Relaxed structures from a DFT study of an adlayer of MeCp on Ir(211)

They can include metastable forms and reference structures, such as a clean host or a free molecule. Learned potentials proposed many of the starting structures, and made any amorphous part.

A slab (C24H28Ir72), relaxed in rev-vdW-DF2 with the first 36 atoms held:
124
Lattice="10.5678 0 0 -2.1136 10.3543 0 0 0 27.5" pbc="T T F"
Ir 9.511 0.863 6
Ir 7.397 2.589 6
Ir 5.284 4.314 6
Ir 3.17 6.04 6
Ir 1.057 7.766 6
Ir -1.057 9.492 6
Ir 3.523 0 6.788
Ir 1.409 1.726 6.788
Ir -0.705 3.451 6.788
Ir 7.75 5.177 6.788
Ir 5.636 6.903 6.788
Ir 3.523 8.629 6.788
Ir 5.988 0.863 7.575
Ir 3.875 2.589 7.575
Ir 1.761 4.314 7.575
Ir -0.352 6.04 7.575
Ir 8.102 7.766 7.575
Ir 5.988 9.492 7.575
Ir 0 0 8.363
Ir 8.454 1.726 8.363
Ir 6.341 3.451 8.363
Ir 4.227 5.177 8.363
Ir 2.114 6.903 8.363
Ir 0 8.629 8.363
Ir 2.466 0.863 9.151
Ir 0.352 2.589 9.151
Ir 8.806 4.314 9.151
Ir 6.693 6.04 9.151
Ir 4.579 7.766 9.151
Ir 2.466 9.492 9.151
Ir 7.045 0 9.938
Ir 4.932 1.726 9.938
Ir 2.818 3.451 9.938
Ir 0.705 5.177 9.938
Ir -1.409 6.903 9.938
Ir 7.045 8.629 9.938
Ir 9.493 0.844 10.728
Ir 7.389 2.573 10.75
Ir 5.275 4.289 10.717
Ir 3.157 6.013 10.687
Ir 1.053 7.763 10.683
Ir -1.075 9.476 10.697
Ir 7.733 5.152 11.449
Ir 5.619 6.897 11.445
Ir 1.414 1.697 11.472
Ir 9.85 3.423 11.455
Ir 3.513 8.624 11.459
Ir 1.392 10.346 11.486
Ir 5.98 0.875 12.309
Ir 3.887 2.586 12.335
Ir 1.764 4.311 12.282
Ir -0.332 6.054 12.271
Ir 8.095 7.786 12.284
Ir 5.984 9.531 12.34
Ir 2.124 6.867 13.025
Ir -0.038 8.617 13.019
Ir 0.012 0.009 13.1
Ir 4.25 5.184 13.085
Ir 8.471 1.721 13.304
Ir 6.345 3.479 13.29
Ir 8.851 4.353 13.742
Ir 4.583 7.723 13.742
Ir 0.408 2.545 13.76
Ir 6.66 6.08 13.752
Ir 2.426 9.359 13.793
Ir 2.465 0.825 13.942
Ir 0.686 5.155 14.547
Ir 9.089 6.864 14.548
Ir 2.817 3.488 14.587
Ir 6.998 8.597 14.596
Ir 4.888 1.69 14.658
Ir 4.804 10.308 14.702
C 8.517 2.123 15.449
C 8.243 3.598 15.533
C 6.748 3.685 15.451
H 0.564 8.161 15.509
C 1.319 8.936 15.63
H 9.506 1.796 15.799
H 6.294 4.624 15.805
H 3.145 7.685 15.939
C 2.704 8.677 15.852
C 0.991 10.339 15.92
C 6.219 2.455 16.091
C 7.385 1.462 16.18
C 2.957 4.944 16.231
H 3.924 5.44 16.175
C 1.673 5.68 16.329
C 3.399 9.867 16.335
H 8.699 4.104 16.395
C 8.247 8.686 16.416
H -1.825 9.657 16.388
H 2.206 0.18 16.523
C 4.395 0.565 16.467
H 1.621 6.735 16.582
C 8.995 7.416 16.629
C 2.747 3.633 16.793
C 6.886 8.456 16.827
C 0.711 4.734 16.86
H 5.717 2.659 17.045
H -0.548 7.469 17.02
H 0.67 1.482 17.114
H 6.187 9.23 17.122
H 3.545 3.019 17.185
C 1.363 3.514 17.163
H 3.999 9.704 17.24
H -0.267 5.004 17.25
C 8.042 6.533 17.316
C 6.81 7.123 17.411
H 4.68 6.845 17.497
C 7.798 1.173 17.622
H 8.765 0.657 17.683
H 8.274 5.536 17.687
C 0.717 2.341 17.807
C 4.225 0.954 17.933
H 3.278 1.459 18.144
H 7.919 2.145 18.137
H -0.309 2.577 18.116
C 5.584 6.585 18.068
H 7.064 0.603 18.208
H 5.62 5.492 18.186
H 5.042 1.552 18.36
H 4.199 0.008 18.509
H 1.276 2.006 18.695
H 5.455 7.026 19.073
